Relaxed surfaces of ScTiB2O6 (P2/c)

Miller indices refer to the conventional cell with roughly a = 5.7 Å, b = 4.7 Å, c = 7.4 Å, beta = 104.6°. A slab's termination, or an adsorbate's site, needn't be the most stable one. Unless it was free, the lattice is the bulk crystal's, which may come from another functional.

A (100) slab (8 B, 24 O, 4 Sc and 4 Ti atoms, net moment 4 μB), relaxed in r2SCAN with the first 20 atoms held:
40
Lattice="4.6862 0 0 0 7.4821 0 0 0 24.8117" pbc="T T F"
O 3.966 3.477 10.265
O 0.72 7.218 10.265
Ti 2.343 0.706 11.042
O 1.361 2.577 11.042
B 4.672 2.577 11.042
Ti 2.343 4.447 11.042
B 0.014 6.318 11.042
O 3.326 6.318 11.042
O 3.966 1.676 11.819
O 0.72 5.417 11.819
O 1.674 0.412 12.992
O 3.012 4.153 12.992
Sc 0 1.412 13.813
O 0.958 3.283 13.813
B 2.329 3.283 13.813
Sc 0 5.153 13.813
B 2.357 7.024 13.813
O 3.728 7.024 13.813
O 3.012 2.413 14.634
O 1.674 6.154 14.634
O 3.137 2.724 7.516
O 1.549 6.465 7.516
O 0.985 1.895 8.146
O 3.701 5.636 8.146
B 2.37 1.883 8.234
B 2.316 5.624 8.234
Sc 4.618 3.738 8.345
Sc 0.068 7.479 8.345
O 2.963 0.956 9.107
O 1.723 4.697 9.107
O 0.724 1.167 15.819
O 3.963 4.908 15.819
Ti 2.426 2.105 16.524
Ti 2.26 5.846 16.524
B 0.066 0.22 16.622
B 4.62 3.961 16.622
O 3.376 0.221 16.659
O 1.311 3.962 16.659
O 3.847 3.066 17.308
O 0.839 6.807 17.308

A (11-2) slab (16 B, 48 O, 8 Sc and 8 Ti atoms, net moment 8 μB), relaxed in r2SCAN:
80
Lattice="7.3942 0 0 0.0252 9.4616 0 0 0 24.9389" pbc="T T F"
O 2.788 6.288 7.481
O 6.427 7.868 7.539
O 2.732 1.45 7.627
O 6.509 3.182 7.577
O 5.609 1.017 8.158
B 5.616 2.395 8.246
O 1.923 3.652 8.2
B 1.914 7.008 8.202
O 1.901 8.395 8.233
B 1.898 2.282 8.314
O 5.595 5.726 8.261
B 5.586 7.11 8.268
Ti 3.725 0.027 8.389
Ti 0.029 4.616 8.415
Sc 3.717 4.801 8.398
Sc 0.038 9.344 8.373
O 0.989 6.325 9.033
O 4.684 3.014 9.074
O 4.663 7.774 9.12
O 0.963 1.689 9.176
O 3.445 0.641 10.287
O 7.158 4.025 10.322
O 3.469 5.387 10.335
O 7.172 8.713 10.292
Sc 4.455 2.345 11.035
Sc 0.771 7.013 11.041
O 6.302 1.325 11.078
Ti 0.748 2.3 11.062
O 2.566 3.309 11.076
B 2.578 4.681 11.123
B 6.265 4.711 11.123
O 6.24 6.086 11.088
Ti 4.45 7.087 11.074
O 2.63 8.03 11.083
B 2.602 9.408 11.108
B 6.305 9.413 11.106
O 1.697 0.619 11.919
O 1.707 5.362 11.925
O 5.419 8.734 11.902
O 5.411 4.023 11.95
O 4.172 1.625 13.014
O 0.468 2.964 12.989
O 4.182 6.368 13.02
O 0.485 7.714 13.037
B 3.301 2.306 13.816
B 7.008 2.275 13.816
B 3.302 7.04 13.831
B 6.993 7.036 13.833
O 7.032 0.901 13.851
O 3.312 3.678 13.863
Sc 1.423 4.642 13.904
Ti 5.13 4.687 13.877
O 6.971 5.662 13.861
O 3.274 8.418 13.856
Ti 1.453 9.361 13.865
Sc 5.132 9.435 13.898
O 2.41 1.6 14.604
O 6.114 2.962 14.617
O 6.126 7.735 14.647
O 2.434 6.346 14.652
O 4.916 5.298 15.763
O 1.241 8.674 15.818
O 4.89 0.662 15.906
O 1.194 3.973 15.865
Sc 2.161 2.186 16.54
Ti 5.85 2.371 16.524
Ti 2.153 6.96 16.549
B 3.98 4.704 16.625
Sc 5.866 7.104 16.566
O 0.283 1.26 16.678
O 3.956 3.334 16.739
B 0.263 4.592 16.693
O 4.003 8.054 16.706
B 0.318 9.338 16.671
B 3.99 9.44 16.737
O 0.269 5.97 16.781
O 3.146 5.537 17.312
O 6.763 3.805 17.361
O 6.871 8.581 17.4
O 3.09 0.699 17.457
